Relaxed structures from a DFT study of Ta(NtBu)(NEt2)3 adsorbed on Si(111), with one H on each top Si atom

They can include metastable forms and reference structures, such as a clean host or a free molecule. Learned potentials proposed many of the starting structures, and made any amorphous part.

A slab (C16H63N4Si72Ta), relaxed in r2SCAN+rVV10 with the first 36 atoms held:
156
Lattice="13.3149 0 0 -6.6574 11.531 0 0 0 34" pbc="T T F"
H 4.438 0 5
H 11.096 0 5
H 1.11 1.922 5
H 7.767 1.922 5
H -2.219 3.844 5
H 4.438 3.844 5
H 1.11 5.766 5
H 7.767 5.766 5
H -2.219 7.687 5
H 4.438 7.687 5
H -5.548 9.609 5
H 1.11 9.609 5
Si 4.438 0 6.496
Si 11.096 0 6.496
Si 1.11 1.922 6.496
Si 7.767 1.922 6.496
Si -2.219 3.844 6.496
Si 4.438 3.844 6.496
Si 1.11 5.766 6.496
Si 7.767 5.766 6.496
Si -2.219 7.687 6.496
Si 4.438 7.687 6.496
Si -5.548 9.609 6.496
Si 1.11 9.609 6.496
Si 0 0 7.28
Si 6.657 0 7.28
Si 3.329 1.922 7.28
Si 9.986 1.922 7.28
Si 0 3.844 7.28
Si 6.657 3.844 7.28
Si -3.329 5.766 7.28
Si 3.329 5.766 7.28
Si 0 7.687 7.28
Si 6.657 7.687 7.28
Si -3.329 9.609 7.28
Si 3.329 9.609 7.28
Si 6.657 0 9.628
Si 13.313 0 9.63
Si 3.332 1.925 9.626
Si 9.988 1.922 9.628
Si -0.001 3.841 9.63
Si 6.657 3.845 9.631
Si -3.328 5.764 9.629
Si 3.33 5.768 9.629
Si -0.001 7.686 9.629
Si 6.657 7.685 9.632
Si -3.333 9.608 9.626
Si 3.33 9.608 9.63
Si 2.221 0.005 10.405
Si 8.877 0.002 10.41
Si 5.549 1.922 10.417
Si 12.204 1.92 10.425
Si 2.22 3.846 10.409
Si 8.877 3.842 10.414
Si -1.109 5.764 10.417
Si 5.547 5.766 10.426
Si 2.218 7.687 10.417
Si 8.877 7.684 10.417
Si -1.114 9.609 10.405
Si 5.549 9.608 10.419
Si 2.222 0.008 12.751
Si 8.878 0.002 12.758
Si 5.549 1.921 12.77
Si 12.202 1.917 12.781
Si 2.22 3.845 12.757
Si 8.878 3.841 12.765
Si -1.109 5.762 12.77
Si 5.544 5.766 12.783
Si -4.436 7.683 12.77
Si 2.217 7.688 12.769
Si -1.119 9.61 12.751
Si 5.551 9.607 12.771
Si 4.436 -0.001 13.525
Si 1.113 1.926 13.523
Si 7.769 1.92 13.529
Si 4.434 3.839 13.533
Si 11.094 3.843 13.537
Si 1.111 5.763 13.528
Si 7.769 5.76 13.532
Si -2.215 7.687 13.527
Si 4.434 7.693 13.539
Si -5.536 9.617 13.509
Si 1.099 9.615 13.501
Si 4.434 11.521 13.537
H 1.135 1.94 15.015
H 7.776 1.916 15.026
H 4.42 3.827 15.028
H 11.088 3.848 15.033
H 7.786 5.737 15.027
H 1.114 5.751 15.024
H -2.205 7.696 15.024
H 4.416 7.709 15.034
H -5.495 9.646 14.997
H 1.072 9.638 14.992
H -2.226 11.521 15.022
H 4.415 11.494 15.031
H 6.497 7.526 16.16
H 12.232 1.304 16.513
H -4.389 7.727 16.64
H 2.472 7.757 16.565
H 2.129 10.477 16.644
H -5.636 11.424 16.582
H 5.738 5.509 16.72
H 6.913 9.103 16.799
H 0.89 8.481 16.877
H 4.103 6.064 17.085
C 6.838 8.05 17.068
C 1.683 7.87 17.312
H -0.226 2.593 17.379
C 8.218 7.528 17.449
H 1.882 1.147 17.489
C -0.83 1.689 17.502
C 5.017 5.662 17.526
H 1.262 6.885 17.525
H 9.74 0.074 17.593
C 1.235 0.271 17.584
H 8.221 6.45 17.625
C 2.363 10.789 17.672
H 7.347 0.611 17.804
H 11.558 1.958 18.013
H 4.794 4.683 17.957
N 5.836 7.958 18.121
H -4.883 11.028 18.134
C -0.071 0.627 18.307
C 1.089 11.283 18.346
H 8.582 8.023 18.352
N 3.026 9.708 18.39
H 0.311 10.517 18.364
N 5.777 10.979 18.427
C 5.565 6.604 18.594
C 2.234 8.496 18.587
H 6.474 6.165 19.03
Ta 4.909 9.517 18.971
H 2.871 7.756 19.096
H 1.408 8.688 19.287
H 7.948 0.056 19.376
H 4.852 6.666 19.424
H 0.834 2.102 19.634
C 0.249 1.181 19.703
H -0.678 1.394 20.24
H 7.549 9.584 20.185
H 0.819 0.451 20.279
H 7.303 7.958 20.829
N 4.926 9.331 20.978
C 7.377 9.013 21.102
H 2.853 9.112 21.138
H 9.98 0.022 21.354
H -5.067 9.148 21.746
C 3.691 9.461 21.747
C 6.116 9.48 21.807
H 6.25 10.523 22.129
C 3.394 10.884 22.215
H 3.742 8.792 22.619
H 5.978 8.889 22.725
H 2.449 10.922 22.762
H 4.176 11.262 22.875

A slab (C16H63N4Si72Ta), relaxed in r2SCAN+rVV10 with the first 36 atoms held:
156
Lattice="13.3149 0 0 -6.6574 11.531 0 0 0 34" pbc="T T F"
H 4.438 0 5
H 11.096 0 5
H 1.11 1.922 5
H 7.767 1.922 5
H -2.219 3.844 5
H 4.438 3.844 5
H 1.11 5.766 5
H 7.767 5.766 5
H -2.219 7.687 5
H 4.438 7.687 5
H -5.548 9.609 5
H 1.11 9.609 5
Si 4.438 0 6.496
Si 11.096 0 6.496
Si 1.11 1.922 6.496
Si 7.767 1.922 6.496
Si -2.219 3.844 6.496
Si 4.438 3.844 6.496
Si 1.11 5.766 6.496
Si 7.767 5.766 6.496
Si -2.219 7.687 6.496
Si 4.438 7.687 6.496
Si -5.548 9.609 6.496
Si 1.11 9.609 6.496
Si 0 0 7.28
Si 6.657 0 7.28
Si 3.329 1.922 7.28
Si 9.986 1.922 7.28
Si 0 3.844 7.28
Si 6.657 3.844 7.28
Si -3.329 5.766 7.28
Si 3.329 5.766 7.28
Si 0 7.687 7.28
Si 6.657 7.687 7.28
Si -3.329 9.609 7.28
Si 3.329 9.609 7.28
Si 0.001 -0.001 9.629
Si 3.327 1.922 9.628
Si 9.987 1.924 9.629
Si 0.003 3.841 9.627
Si 6.658 3.845 9.63
Si 3.332 5.765 9.63
Si 9.985 5.766 9.63
Si -0.001 7.689 9.63
Si 6.658 7.686 9.63
Si -3.326 9.61 9.632
Si 3.325 9.609 9.624
Si -0.002 11.528 9.631
Si 2.22 0.001 10.417
Si 8.877 0.001 10.408
Si -1.109 1.921 10.416
Si 5.546 1.922 10.409
Si 2.221 3.844 10.418
Si 8.877 3.843 10.421
Si -1.108 5.762 10.406
Si 5.55 5.765 10.424
Si -4.437 7.691 10.417
Si 2.219 7.686 10.41
Si -1.109 9.608 10.432
Si 5.543 9.608 10.404
Si 5.537 9.608 12.749
Si 2.218 0.002 12.77
Si 8.878 0.002 12.755
Si -1.108 1.92 12.768
Si 5.545 1.921 12.756
Si 2.223 3.845 12.771
Si 8.876 3.842 12.776
Si -1.106 5.759 12.752
Si 5.553 5.765 12.779
Si -4.436 7.692 12.769
Si 2.222 7.687 12.759
Si -1.108 9.604 12.792
Si 4.438 0.005 13.534
Si 1.11 1.925 13.532
Si 7.76 1.915 13.52
Si -2.216 3.844 13.525
Si 4.443 3.841 13.535
Si 1.111 5.769 13.522
Si 7.777 5.771 13.533
Si -2.217 7.669 13.53
Si 4.437 7.688 13.528
Si 1.123 9.611 13.527
Si 7.75 9.614 13.51
Si 4.437 11.53 13.524
H 4.439 0.041 15.029
H 1.107 1.925 15.029
H 7.739 1.887 15.013
H 4.445 3.831 15.032
H -2.203 3.854 15.02
H 1.113 5.781 15.018
H 7.808 5.79 15.027
H -2.211 7.6 15.021
H 4.43 7.7 15.024
H 1.161 9.617 15.02
H 7.69 9.636 14.999
H 4.437 11.522 15.021
H -3.039 9.398 16.02
H 6.274 5.91 16.634
H -1.33 5.955 16.602
H -4.532 8.687 16.599
H -0.97 9.947 16.585
H 9.425 2.822 16.696
H 8.128 4.022 16.727
H -0.418 8.274 16.701
H 6.386 8.425 16.846
H -4.664 11.12 16.787
C -3.641 9.226 16.925
H 0.041 5.015 17.218
C 8.633 3.252 17.312
H -1.969 3.632 17.262
C -0.632 9.174 17.28
H 7.915 2.457 17.528
C -0.913 5.47 17.489
H 4.752 5.912 17.542
C -4.048 10.574 17.507
C 5.841 5.862 17.635
H 0.3 9.524 17.73
H -3.184 11.202 17.736
H 4.879 8.441 17.777
N -2.931 8.352 17.851
C 5.966 8.351 17.852
C -1.862 4.417 18.023
H 6.108 4.901 18.079
H -0.704 6.248 18.228
N 10.143 4.935 18.386
C -1.673 8.898 18.357
H 6.345 9.187 18.444
H -4.627 10.437 18.423
C 6.365 7.018 18.497
C 9.181 3.85 18.602
N 7.795 6.948 18.6
Ta -3.758 6.812 18.825
H -1.409 3.923 18.9
H -1.859 9.819 18.93
H -1.256 8.19 19.083
H 9.662 3.062 19.202
H 8.348 4.229 19.201
H 4.661 6.951 19.85
C 5.752 6.918 19.9
H 6.052 5.98 20.372
H -1.519 6.163 20.439
H 6.096 7.743 20.526
H 8.07 9.02 20.464
N -3.383 7.061 20.766
H -3.825 9.724 21.245
H 10.317 4.388 21.334
C -2.195 6.386 21.276
C -4.682 9.064 21.398
C -4.217 7.672 21.797
H -1.64 7.071 21.936
C -2.499 5.085 22.009
H 8.226 7.044 22.021
H -5.325 9.496 22.168
H -1.582 4.619 22.378
H -3.635 7.739 22.725
H 10.16 5.262 22.863

A slab (C16H63N4Si72Ta), relaxed in r2SCAN+rVV10 with the first 36 atoms held:
156
Lattice="13.3149 0 0 -6.6574 11.531 0 0 0 34" pbc="T T F"
H 4.438 0 5
H 11.096 0 5
H 1.11 1.922 5
H 7.767 1.922 5
H -2.219 3.844 5
H 4.438 3.844 5
H 1.11 5.766 5
H 7.767 5.766 5
H -2.219 7.687 5
H 4.438 7.687 5
H -5.548 9.609 5
H 1.11 9.609 5
Si 4.438 0 6.496
Si 11.096 0 6.496
Si 1.11 1.922 6.496
Si 7.767 1.922 6.496
Si -2.219 3.844 6.496
Si 4.438 3.844 6.496
Si 1.11 5.766 6.496
Si 7.767 5.766 6.496
Si -2.219 7.687 6.496
Si 4.438 7.687 6.496
Si -5.548 9.609 6.496
Si 1.11 9.609 6.496
Si 0 0 7.28
Si 6.657 0 7.28
Si 3.329 1.922 7.28
Si 9.986 1.922 7.28
Si 0 3.844 7.28
Si 6.657 3.844 7.28
Si -3.329 5.766 7.28
Si 3.329 5.766 7.28
Si 0 7.687 7.28
Si 6.657 7.687 7.28
Si -3.329 9.609 7.28
Si 3.329 9.609 7.28
Si 0.001 -0.001 9.63
Si 3.329 1.92 9.628
Si 9.99 1.924 9.625
Si -0.002 3.845 9.63
Si 6.659 3.841 9.628
Si -3.323 5.764 9.63
Si 3.329 5.766 9.631
Si 0.001 7.684 9.633
Si 6.652 7.685 9.626
Si -3.328 9.611 9.627
Si 3.329 9.607 9.63
Si 0 11.526 9.627
Si 2.22 0 10.418
Si 8.88 0.004 10.402
Si -1.108 1.921 10.418
Si 5.55 1.918 10.41
Si 2.219 3.842 10.408
Si 8.879 3.843 10.413
Si -1.106 5.765 10.433
Si 5.549 5.761 10.419
Si 2.219 7.688 10.426
Si 8.873 7.688 10.396
Si -1.11 9.606 10.421
Si 5.548 9.61 10.417
Si 8.879 0.007 12.747
Si 8.87 7.688 12.736
Si 2.22 0 12.771
Si -1.107 1.919 12.77
Si 5.551 1.914 12.759
Si 2.217 3.841 12.754
Si 8.882 3.841 12.763
Si -1.102 5.764 12.793
Si 5.553 5.755 12.773
Si 2.219 7.687 12.783
Si -1.113 9.604 12.775
Si 5.55 9.609 12.77
Si 11.091 -0.001 13.527
Si 1.112 1.923 13.531
Si 7.769 1.921 13.524
Si 4.434 3.829 13.516
Si 11.097 3.838 13.537
Si 1.125 5.758 13.55
Si 7.78 5.768 13.518
Si -2.24 7.684 13.521
Si 4.446 7.681 13.522
Si -5.544 9.604 13.525
Si 1.114 9.625 13.516
Si -2.218 11.53 13.531
H 4.443 0.007 15.028
H 11.077 0.003 15.024
H 1.115 1.933 15.028
H 7.771 1.912 15.02
H 4.418 3.798 15.009
H 11.084 3.824 15.033
H 1.187 5.729 15.044
H 7.817 5.784 15.012
H -2.324 7.689 15.01
H 4.468 7.671 15.015
H -5.535 9.588 15.022
H 1.13 9.697 15.006
H -0.218 7.455 15.847
H 5.763 5.455 16.153
H -0.673 5.358 16.571
H 3.413 5.848 16.717
H 5.418 9.51 16.652
H 2.914 9.742 16.688
H 0.81 8.545 16.763
C 0.044 7.774 16.871
H 3.461 8.098 16.874
H -1.526 9.263 16.963
C 5.507 5.693 17.187
H 1.306 4.009 17.295
H 3.89 4.272 17.281
H 5.693 6.756 17.35
C 3.434 9.071 17.39
C 4.049 5.346 17.46
C -1.182 8.395 17.533
C -0.255 5.478 17.584
N 0.621 6.641 17.585
H -2.013 7.69 17.595
C 4.863 9.558 17.593
H 6.184 5.127 17.829
H 9 0.073 17.852
H 4.888 10.593 17.937
H -0.203 3.352 17.957
C 0.475 4.207 17.978
H -1.116 5.622 18.254
H 5.377 8.94 18.333
H 0.805 10.885 18.349
H -0.937 8.722 18.547
N 2.663 8.905 18.617
C 1.778 11.23 18.708
N 3.575 5.711 18.792
Ta 2.087 7.033 18.927
H 4.504 3.034 19.014
H 0.883 4.287 18.989
H 8.274 0.538 19.387
C 2.512 10.103 19.429
H 3.492 10.466 19.768
H 2.989 3.258 19.898
C 4.052 3.508 19.887
C 4.247 5.021 19.889
H 5.323 5.246 19.88
H 1.958 9.814 20.323
N 1.502 6.94 20.605
H 4.516 3.07 20.773
H 3.852 5.436 20.817
H -1.14 7.025 20.983
H 0.027 4.818 21.347
H -0.421 8.521 21.596
C -0.545 7.454 21.791
C 0.825 6.768 21.856
H 1.608 4.766 22.141
C 0.64 5.27 22.13
H -1.09 7.334 22.731
H 1.816 8.46 22.779
H 2.645 6.918 23.025
C 1.665 7.396 22.975
H 0.151 5.105 23.093
H 1.172 7.286 23.944

A slab (C16H63N4Si72Ta), relaxed in r2SCAN+rVV10 with the first 36 atoms held:
156
Lattice="13.3149 0 0 -6.6574 11.531 0 0 0 34" pbc="T T F"
H 4.438 0 5
H 11.096 0 5
H 1.11 1.922 5
H 7.767 1.922 5
H -2.219 3.844 5
H 4.438 3.844 5
H 1.11 5.766 5
H 7.767 5.766 5
H -2.219 7.687 5
H 4.438 7.687 5
H -5.548 9.609 5
H 1.11 9.609 5
Si 4.438 0 6.496
Si 11.096 0 6.496
Si 1.11 1.922 6.496
Si 7.767 1.922 6.496
Si -2.219 3.844 6.496
Si 4.438 3.844 6.496
Si 1.11 5.766 6.496
Si 7.767 5.766 6.496
Si -2.219 7.687 6.496
Si 4.438 7.687 6.496
Si -5.548 9.609 6.496
Si 1.11 9.609 6.496
Si 0 0 7.28
Si 6.657 0 7.28
Si 3.329 1.922 7.28
Si 9.986 1.922 7.28
Si 0 3.844 7.28
Si 6.657 3.844 7.28
Si -3.329 5.766 7.28
Si 3.329 5.766 7.28
Si 0 7.687 7.28
Si 6.657 7.687 7.28
Si -3.329 9.609 7.28
Si 3.329 9.609 7.28
Si 6.658 0.001 9.631
Si 3.33 1.921 9.629
Si 9.985 1.919 9.629
Si 0 3.844 9.627
Si 6.657 3.843 9.63
Si 3.328 5.765 9.629
Si 9.985 5.764 9.628
Si -0.001 7.688 9.628
Si 6.656 7.687 9.63
Si -3.329 9.609 9.626
Si 3.33 9.612 9.63
Si 6.656 11.528 9.63
Si 8.876 -0.001 10.424
Si -1.11 1.923 10.409
Si 5.548 1.922 10.421
Si 2.219 3.842 10.414
Si 8.877 3.841 10.413
Si -1.111 5.766 10.414
Si 5.547 5.764 10.417
Si -4.438 7.689 10.41
Si 2.219 7.691 10.409
Si -1.112 9.61 10.413
Si 5.548 9.607 10.426
Si -4.438 11.53 10.412
Si -1.11 1.922 12.757
Si 5.545 1.923 12.776
Si 2.218 3.84 12.764
Si 8.878 3.841 12.763
Si -1.11 5.766 12.765
Si 5.546 5.763 12.768
Si -4.436 7.689 12.759
Si 2.218 7.691 12.757
Si -1.113 9.61 12.763
Si 5.547 9.605 12.783
Si -4.438 11.527 12.761
Si 2.218 11.53 12.78
Si 4.436 -0.001 13.531
Si 11.1 0.005 13.53
Si 1.108 1.915 13.519
Si 7.766 1.925 13.536
Si -2.217 3.843 13.527
Si 4.433 3.846 13.535
Si 1.113 5.769 13.509
Si 7.771 5.767 13.512
Si -2.219 7.687 13.527
Si 4.431 7.68 13.533
Si -5.544 9.607 13.533
Si 1.102 9.606 13.53
H 11.121 0.031 15.023
H 1.102 1.895 15.013
H 7.768 1.933 15.033
H -2.217 3.84 15.024
H 4.415 3.856 15.03
H 1.127 5.786 15
H 7.792 5.773 15.004
H -2.22 7.686 15.024
H 4.406 7.651 15.027
H -5.526 9.606 15.028
H 1.077 9.595 15.024
H -2.225 11.527 15.028
H 3.133 9.359 16.379
H 1.965 3.931 16.532
H 6.252 4.625 16.59
H 5.627 8.931 16.56
H 5.734 6.297 16.689
H 0.235 4.177 16.805
H 0.567 6.433 16.878
H 5.553 2.616 17.024
H 3.361 10.974 17.079
C 1.151 3.777 17.245
H 8.168 6.063 17.198
C 6.088 5.456 17.291
C 3.18 9.922 17.314
H 5.864 10.536 17.275
H 1.01 2.703 17.383
H 3.855 2.711 17.49
C 5.64 9.489 17.499
H 2.212 9.841 17.812
C 4.872 2.628 17.877
C 0.763 6.708 17.924
H 1.153 7.726 17.905
C 7.411 5.832 17.951
H 6.441 9.087 18.124
N 5.039 5.107 18.243
C 4.288 9.358 18.211
H -1.25 7.396 18.276
H 4.972 1.668 18.39
N 1.806 5.861 18.488
N 4.016 7.975 18.48
C 1.476 4.442 18.576
H 7.8 5.021 18.571
H -1.029 5.691 18.648
H 7.279 6.71 18.584
C -0.55 6.671 18.697
C 5.186 3.778 18.831
H 2.336 3.917 19.02
Ta 3.66 6.322 19.04
H 6.2 3.649 19.236
H 0.648 4.283 19.281
H 4.488 11.208 19.343
C 4.32 10.144 19.529
H 4.524 3.709 19.704
H -0.389 6.918 19.749
H 3.371 10.026 20.057
H 5.119 9.775 20.175
H 6.015 7.632 20.341
N 3.765 6.236 21.047
H 2.169 4.885 21.129
H 6.502 6.149 21.168
C 6.053 7.134 21.313
H 1.241 7.157 21.627
C 2.7 5.575 21.793
C 4.66 7.007 21.903
H 6.699 7.721 21.968
H 4.256 8.011 22.102
C 1.688 6.537 22.408
H 3.146 4.956 22.587
H 0.891 5.991 22.917
H 4.728 6.503 22.878
H 2.161 7.198 23.136

The free adsorbate (C16H39N4Ta), relaxed in r2SCAN+rVV10:
60
C16H39N4Ta
Ta -0.051 -0.099 0.101
C 1.019 3.112 -2.025
C 1.687 2.44 -0.819
C 3.101 1.989 -1.209
C 1.765 3.435 0.346
N 0.911 1.302 -0.42
H 0.925 2.401 -2.848
H 1.604 3.968 -2.367
H 0.019 3.459 -1.758
H 3.706 2.842 -1.526
H 3.057 1.271 -2.029
H 3.597 1.511 -0.363
H 2.244 2.97 1.209
H 0.761 3.747 0.639
H 2.339 4.321 0.064
C -3.848 1.829 -0.166
C -2.558 1.461 -0.891
N -1.949 0.222 -0.423
C -2.791 -0.964 -0.534
C -3.235 -1.287 -1.956
H -3.686 1.869 0.913
H -4.648 1.113 -0.363
H -4.196 2.808 -0.499
H -1.822 2.253 -0.746
H -2.753 1.413 -1.972
H -3.67 -0.877 0.121
H -2.227 -1.824 -0.148
H -3.896 -0.516 -2.354
H -3.779 -2.234 -1.98
H -2.367 -1.367 -2.613
C -0.341 -3.975 -1.173
C 0.388 -3.014 -0.239
N 0.681 -1.71 -0.826
C 1.668 -1.726 -1.899
C 3.095 -1.963 -1.414
H -0.596 -4.897 -0.646
H 0.275 -4.247 -2.03
H -1.261 -3.525 -1.551
H 1.308 -3.489 0.131
H -0.227 -2.856 0.657
H 1.402 -2.484 -2.648
H 1.618 -0.761 -2.407
H 3.205 -2.935 -0.93
H 3.795 -1.929 -2.251
H 3.376 -1.19 -0.696
C 2.508 0.009 2.461
C 1.102 0.179 3.009
N 0.087 -0.322 2.09
C -1.08 -0.878 2.764
C -1.92 0.159 3.502
H 3.247 0.409 3.159
H 2.612 0.537 1.512
H 2.726 -1.047 2.287
H 0.93 1.237 3.255
H 1.017 -0.374 3.955
H -1.718 -1.381 2.027
H -0.757 -1.662 3.468
H -2.792 -0.305 3.968
H -1.341 0.649 4.285
H -2.264 0.923 2.802
